Relaxed structures from a DFT study of an O vacancy near the interface of orthorhombic Hf0.5Zr0.5O2(100) on amorphous SiO2

They can include metastable forms and reference structures, such as a clean host or a free molecule. Learned potentials proposed many of the starting structures, and made any amorphous part.

A periodic cell (Hf50O347Si74Zr50, charge -2), relaxed in HSE06:
521
Lattice="11.3553 11.343 0 -11.2586 11.343 0 0 0 25.8547" pbc="T T T"
O -1.612 7.975 0.026
O -1.557 19.324 0.029
O -0.098 10.24 0.051
O -0.044 21.584 0.06
O 2.89 5.991 0.173
O -6.343 7.641 0.248
O 4.962 7.638 0.245
O -4.51 12.408 0.178
O 6.795 12.399 0.187
O 2.944 17.34 0.161
O 0.356 6.779 0.324
O -4.031 8.846 0.264
O 7.276 8.843 0.253
O -1.938 13.232 0.292
O 9.366 13.226 0.285
O 0.415 18.131 0.32
O -8.846 10.923 0.387
O 2.456 10.916 0.379
O -6.347 15.484 0.401
O 4.956 15.48 0.408
Zr -2.194 4.122 0.969
Hf 1.099 4.973 0.979
Zr -8.849 13.174 0.971
Zr 2.455 13.172 0.975
Zr -2.135 15.472 0.97
Hf 1.158 16.327 0.989
Hf -7.739 9.301 1.091
Hf 3.564 9.296 1.083
Zr -0.009 8.587 1.218
Zr 0.043 19.93 1.226
Zr 4.653 5.834 1.32
Zr -4.469 10.692 1.297
Zr 6.837 10.681 1.302
Zr 4.698 17.177 1.321
Hf -3.08 7.393 1.415
Hf -0.795 11.939 1.45
Hf 10.51 11.943 1.45
Hf -5.345 14.131 1.37
Hf 5.956 14.125 1.376
Hf -3.027 18.74 1.411
O -0.398 3.706 1.85
O -2.514 10.745 1.751
O 8.794 10.751 1.753
O -7.016 12.965 1.786
O 4.285 12.962 1.792
O -4.713 6.2 1.875
O 1.864 8.452 1.888
O -0.343 15.061 1.857
O -4.661 17.55 1.873
O 1.916 19.802 1.893
O 2.011 3.405 2.442
O -5.987 10.087 2.417
O 5.312 10.085 2.409
O -3.571 14.671 2.433
O 7.73 14.667 2.437
O 0.933 1.089 2.461
O 0.981 12.429 2.462
O 2.059 14.741 2.452
O -2.422 5.608 2.594
O -1.402 7.926 2.57
O 3.225 16.92 2.649
O -2.366 16.954 2.589
O -1.356 19.275 2.573
O 3.19 5.583 2.658
O -7.152 7.909 2.674
O 4.154 7.912 2.67
O -0.278 10.227 2.692
O -4.783 12.365 2.739
O -0.231 21.576 2.699
O 6.512 12.365 2.757
O 0.699 6.147 2.935
O 7.485 8.709 2.948
O 0.746 17.503 2.925
O -3.821 8.693 2.963
O -8.287 10.745 3.028
O 3.015 10.742 3.022
O -5.97 15.407 2.989
O 5.33 15.405 2.997
O -1.518 1.632 3.105
O -1.464 12.974 3.099
Zr 0.251 2.851 3.63
Zr 2.425 7.325 3.635
Zr -6.657 11.86 3.629
Zr 4.63 11.859 3.638
Zr 0.301 14.188 3.634
Zr 2.472 18.667 3.639
Zr -4.254 5.12 3.669
Zr -2.039 9.69 3.738
Zr 9.27 9.696 3.743
Zr -4.195 16.467 3.662
Hf 3.428 4.087 4.029
Hf -1.006 6.297 4.031
Hf -5.655 8.593 3.983
Hf 5.654 8.594 3.975
Hf -10.044 10.881 3.993
Hf 1.264 10.877 3.998
Hf -3.307 13.162 4.028
Hf 7.992 13.158 4.034
Hf 3.466 15.421 4.035
Hf -0.95 17.648 4.036
O -0.965 4.246 4.523
O -5.475 6.539 4.47
O 5.842 6.541 4.471
O 1.266 8.792 4.502
O -3.196 11.11 4.526
O 8.112 11.111 4.532
O -7.746 13.345 4.457
O 3.557 13.344 4.474
O -0.905 15.593 4.539
O 1.306 20.14 4.499
O 0.513 1.285 5.022
O 5.07 10.346 5.027
O -6.237 10.354 5.037
O 0.561 12.622 5.027
O -3.957 14.911 5.048
O 2.759 5.822 5.121
O -1.741 8.09 5.06
O 7.341 14.906 5.059
O 2.797 17.156 5.117
O -1.679 19.441 5.06
O 1.683 3.556 5.23
O -2.834 5.826 5.229
O 1.71 14.896 5.234
O -2.784 17.179 5.213
O -7.357 8.085 5.271
O 3.966 8.077 5.27
O -0.577 10.355 5.257
O -5.072 12.648 5.307
O 6.248 12.637 5.349
O -0.53 21.72 5.28
O 0.192 6.535 5.71
O -4.348 8.824 5.67
O 6.985 8.833 5.653
O -8.817 11.107 5.703
O 2.487 11.094 5.707
O -2.078 13.376 5.737
O 9.226 13.382 5.75
O -6.564 15.621 5.699
O 4.736 15.613 5.708
O 0.243 17.876 5.706
Zr -2.211 4.088 6.314
Zr 4.594 6.347 6.306
Zr 0.075 8.621 6.282
Zr -4.456 10.915 6.298
Zr 6.853 10.89 6.299
Zr -8.943 13.152 6.29
Zr 2.323 13.165 6.335
Zr -2.158 15.443 6.304
Zr 4.606 17.693 6.296
Zr 0.137 19.969 6.288
Hf -3.201 7.436 6.608
Hf -7.648 9.7 6.63
Hf 3.646 9.683 6.618
Hf -0.896 11.952 6.594
Hf 10.414 11.987 6.613
Hf -3.125 18.783 6.608
Hf 1.37 5.144 6.667
Hf -5.402 14.227 6.665
Hf 5.883 14.224 6.68
Hf 1.406 16.46 6.705
O -4.895 6.247 7.11
O 1.926 8.557 7.12
O -2.634 10.772 7.145
O -4.809 17.6 7.114
O 1.979 19.962 7.128
O -0.369 4.007 7.167
O 8.676 10.872 7.176
O -7.124 13.104 7.182
O 4.174 13.087 7.191
O -0.366 15.333 7.258
O 0.824 1.162 7.579
O -1.421 7.955 7.641
O 5.404 10.239 7.646
O 0.863 12.443 7.59
O -1.363 19.351 7.644
O 3.147 5.678 7.684
O -5.886 10.247 7.67
O -3.649 14.811 7.687
O 7.659 14.785 7.716
O 3.179 17.04 7.667
O -2.554 5.696 7.85
O -0.274 10.198 7.817
O -2.424 17.064 7.829
O -0.222 21.595 7.828
O 1.987 3.417 7.932
O -7.043 8.007 7.877
O 4.274 7.987 7.868
O -4.72 12.514 7.927
O 2.035 14.755 7.916
O 6.561 12.511 7.989
O 0.752 6.284 8.335
O -3.793 8.567 8.337
O 7.526 8.611 8.303
O -1.544 12.947 8.337
O 0.805 17.721 8.282
O -1.536 1.784 8.419
O 3.064 10.816 8.364
O -8.223 10.864 8.355
O -6.018 15.314 8.4
O 5.273 15.312 8.417
Zr 0.18 2.911 8.947
Zr -4.402 5.229 8.921
Zr 2.505 7.445 8.884
Zr -2.085 9.755 8.886
Zr 9.23 9.775 8.886
Zr -4.234 16.544 8.919
Zr 2.54 18.799 8.888
Zr -6.471 12.007 8.963
Zr 4.784 11.971 8.966
Hf -10.067 10.867 9.132
Hf 1.209 10.853 9.142
Zr -0.083 14.215 9.061
Hf -1.107 6.433 9.179
Hf -1.007 17.842 9.228
Hf -5.611 8.715 9.308
Hf 5.722 8.694 9.295
Hf 3.45 4.046 9.353
Hf -3.278 13.35 9.388
Hf 7.97 13.287 9.353
Hf 3.415 15.337 9.359
O 1.214 8.78 9.641
O 1.296 20.188 9.649
O -5.617 6.63 9.682
O 5.736 6.613 9.679
O -0.996 4.377 9.824
O -2.944 11.338 10.021
O 8.305 11.306 9.981
O -7.731 13.326 9.97
O 3.596 13.273 10
O 0.667 1.261 10.083
O 0.649 12.575 10.113
O -0.472 15.979 10.108
O 2.739 5.844 10.244
O -1.707 8.171 10.226
O 5.16 10.464 10.248
O 2.751 17.159 10.195
O -1.665 19.56 10.233
O -0.589 10.384 10.348
O -6.156 10.477 10.264
O -2.901 5.992 10.404
O 7.348 15.066 10.408
O -2.796 17.297 10.352
O -0.538 21.792 10.356
O 3.898 8.201 10.538
O -4.08 15.073 10.454
O 1.604 3.572 10.625
O -7.426 8.209 10.562
O -5.107 12.796 10.578
O 6.251 12.804 10.641
O 1.774 14.834 10.722
O -4.262 9.006 10.937
O 7.031 8.973 10.927
O 0.007 6.572 11.002
O 4.722 15.664 11.037
O 0.167 18.137 10.994
O -2.148 2.252 11.137
O 2.26 10.845 11.101
O -9.05 10.883 11.115
O -6.615 15.657 11.059
Zr 4.49 6.401 11.43
Zr 0.127 8.685 11.431
Zr -2.188 15.491 11.385
Zr 4.448 17.734 11.444
Zr -2.269 4.305 11.489
Zr -9.067 12.926 11.5
Zr 2.199 12.909 11.526
Zr 0.227 20.131 11.463
Hf -1.315 11.779 11.616
Zr -4.544 11.029 11.664
Zr 6.732 10.959 11.688
Hf 10.01 11.801 11.665
Hf 1.101 16.572 11.742
Hf 1.244 5.294 11.834
Hf -3.092 7.582 11.831
Hf -2.98 18.897 11.827
O -4.952 6.403 12.136
O 6.409 6.405 12.139
Hf -5.281 14.411 12.101
Hf 5.934 14.403 12.103
O 1.815 8.25 12.277
Hf 3.35 9.51 12.279
Hf -7.92 9.573 12.319
O 1.88 19.727 12.36
O -0.443 4.027 12.516
O 0.273 1.53 12.57
O -2.832 11.133 12.61
O 8.434 11.182 12.603
O 0.275 12.789 12.612
O -0.477 15.25 12.562
O 2.928 17.172 12.731
O 3.015 5.836 12.817
O -1.427 8.194 12.877
O -0.344 10.332 12.907
O -7.773 12.309 12.948
O -1.355 19.627 12.863
O -2.547 5.824 12.991
O 3.485 12.339 12.982
O -2.441 17.236 12.975
O -0.319 21.787 12.979
O -6.089 10.41 13.099
O 5.15 10.412 13.08
O -5.149 12.626 13.119
O 6.1 12.634 13.142
O -6.724 7.731 13.188
O 4.636 7.758 13.16
O -3.772 15.21 13.236
O 7.483 15.17 13.226
O 1.907 3.288 13.259
O 1.881 14.558 13.32
Si 0.29 2.901 13.394
Si 0.279 14.156 13.447
Si 6.135 7.282 13.543
O -4.037 8.287 13.531
O 7.299 8.349 13.482
Si -5.227 7.247 13.554
O -6.709 14.755 13.568
O 4.532 14.782 13.556
O 0.742 17.192 13.686
O 0.813 5.858 13.767
Si -6.441 11.87 13.772
Si 4.813 11.865 13.778
Si -0.973 9.299 13.996
Si -0.946 20.704 14.019
Si -3.517 5.172 14.135
Si -3.39 16.564 14.105
O -8.536 9.903 14.222
O 2.712 9.866 14.158
Si 2.219 17.48 14.22
Si 2.291 6.132 14.303
Si 3.184 3.522 14.364
Si 3.163 14.867 14.368
O -4.844 6.03 14.602
O -4.719 17.433 14.602
O 0.305 8.747 14.806
O 0.339 20.173 14.824
O -0.245 2.684 14.856
O -0.268 13.969 14.907
O -2.089 9.612 15.132
O 9.18 9.631 15.147
O 2.863 16.269 15.097
O 2.487 18.783 15.121
O 2.909 4.899 15.157
O 2.534 7.448 15.182
Si 1.88 8.933 15.153
Si 1.924 20.303 15.156
O -6.471 12.047 15.399
O 4.789 12.028 15.41
O -2.643 4.999 15.486
O -8.39 13.71 15.465
O 2.914 13.748 15.519
O -2.536 16.37 15.472
O -10.878 11.649 15.994
O 0.408 11.621 16.019
Si -0.221 1.781 16.189
Si -0.222 13.08 16.242
O -1.794 7.354 16.447
Si -7.15 13.191 16.352
Si 4.159 13.196 16.369
O -6.207 14.516 16.533
O 5.138 14.494 16.546
O -1.717 18.723 16.471
Si -2.074 8.945 16.619
O 9.581 12.942 16.598
Si -2.039 20.306 16.633
Si -1.912 5.77 16.716
O 1.806 9.531 16.68
O -1.765 12.867 16.674
Si -1.843 17.133 16.719
O 1.839 20.885 16.698
O -0.516 5.01 17.038
O -0.459 16.364 17.079
Si 0.61 21.835 17.146
Si 0.576 10.461 17.156
O 0.56 2.651 17.306
O 0.559 13.963 17.349
O -3.772 14.425 17.324
O -3.494 9.155 17.431
O 7.797 9.153 17.448
O -0.829 9.655 17.4
O 7.564 14.408 17.357
O -0.805 21.05 17.398
Si -5.231 14.943 17.742
Si 6.102 14.919 17.766
O -7.575 12.75 17.862
O 3.737 12.757 17.881
Si -2.587 13.518 17.894
Si 8.777 13.508 17.871
Si -0.214 3.823 18.11
O -2.671 5.572 18.116
Si -0.197 15.158 18.137
O -5.175 16.517 18.142
O -2.642 16.938 18.098
O 6.152 16.496 18.16
O -10.448 11.326 18.512
O 0.923 11.268 18.521
O -1.546 3.094 18.713
O 8.183 12.268 18.7
O -1.553 14.459 18.723
O -3.236 12.324 18.754
Si -4.204 8.917 18.895
Si 7.079 8.919 18.908
Si -3.965 5.809 19.012
O -5.715 14.118 19.043
Si -3.932 17.162 18.998
O 5.617 14.094 19.066
O -5.816 9.065 19.192
O 5.464 9.061 19.2
O 0.666 4.357 19.326
O -3.983 7.381 19.297
O 7.304 7.385 19.315
Si -7.011 13.203 19.331
Si 4.308 13.195 19.348
O 0.693 15.661 19.361
O 1.284 6.911 19.709
O 1.345 18.22 19.697
O -3.482 9.95 19.909
O 7.785 9.959 19.924
Si 0.328 10.941 19.985
O -1.221 11.28 20.034
Si -2.801 11.406 20.002
Si 8.516 11.391 20.008
O 0.639 20.693 20.049
Si 0.379 22.266 19.984
O 0.529 9.365 20.136
O 10.082 11.194 20.147
O -6.551 11.893 20.133
O 4.754 11.875 20.139
O -3.842 5.066 20.434
Si 1.169 5.441 20.377
O -8.197 8.696 20.415
O 3.08 8.736 20.428
O -7.974 14.004 20.378
O 3.356 14 20.4
O -3.809 16.399 20.41
Si 1.21 16.763 20.387
Si 1.549 8.236 20.603
Si -6.594 8.793 20.613
Si 4.688 8.797 20.623
Si 1.62 19.557 20.57
O 2.639 5.091 20.912
O 2.677 16.418 20.931
O -10.254 11.741 21.156
O 1.027 11.776 21.159
O -6.184 15.676 21.243
O 5.127 15.703 21.245
O -3.23 12.169 21.333
O 8.046 12.224 21.284
Si 3.557 3.891 21.434
O 5.186 7.449 21.371
O -6.078 7.458 21.37
Si 3.617 15.236 21.45
O 0.201 5.518 21.676
O 5.06 9.943 21.709
O -6.24 9.951 21.692
Si -6.568 11.52 21.711
Si 4.732 11.511 21.72
Si -4.673 15.947 21.693
Si 6.636 15.96 21.711
O 0.241 16.868 21.683
O 1.087 7.928 22.125
O 1.123 19.285 22.091
O -4.011 14.586 22.235
O 7.278 14.597 22.265
O -7.988 11.774 22.375
O 3.306 11.77 22.372
Si -4.003 12.996 22.446
Si 7.291 13.002 22.443
O -5.501 12.407 22.536
O 5.797 12.403 22.541
Si -9.563 11.975 22.582
Si 1.735 11.991 22.581
O -4.786 5.773 22.844
O -4.744 17.107 22.823
Si 0.519 17.972 22.845
Si 0.471 6.608 22.855
Si -5.818 7.025 22.912
Si 5.475 7.01 22.907
O 3.329 3.65 23.023
O 3.403 14.994 23.041
O 1.373 2.105 23.168
O 1.43 13.466 23.172
O 4.109 6.652 23.672
O -0.89 6.755 23.703
O -10.056 10.898 23.695
O 1.237 10.911 23.689
O 4.162 18.02 23.663
O -0.836 18.116 23.703
O -5.121 8.222 23.77
O 6.177 8.206 23.764
O 8.126 12.74 23.804
O -3.17 12.754 23.811
O 1.638 6.2 23.873
O 1.693 17.573 23.858
Si 2.481 2.835 24.147
Si 2.541 14.183 24.158
Si 2.849 6.93 24.686
Si 2.903 18.29 24.682
O -7.967 13.072 24.975
O 3.342 13.067 24.982
O 2.693 8.46 25.169
O 2.748 19.816 25.175
Si -1.105 6.437 25.297
Si -5.416 8.674 25.278
Si 5.888 8.668 25.27
Si -10.155 11.083 25.284
Si 1.147 11.084 25.279
Si 7.98 13.242 25.309
Si -3.32 13.252 25.313
Si -1.047 17.787 25.296
O 1.857 3.571 25.503
O 1.916 14.917 25.514
O -0.619 4.797 25.553
O -0.559 16.149 25.555
O -6.084 10.098 25.658
O 5.219 10.092 25.65
O 7.494 14.742 25.661
O -3.806 14.752 25.662
O 0.592 1.204 25.793
O -2.656 5.892 25.837
O 0.639 12.548 25.795
O -2.599 17.241 25.833
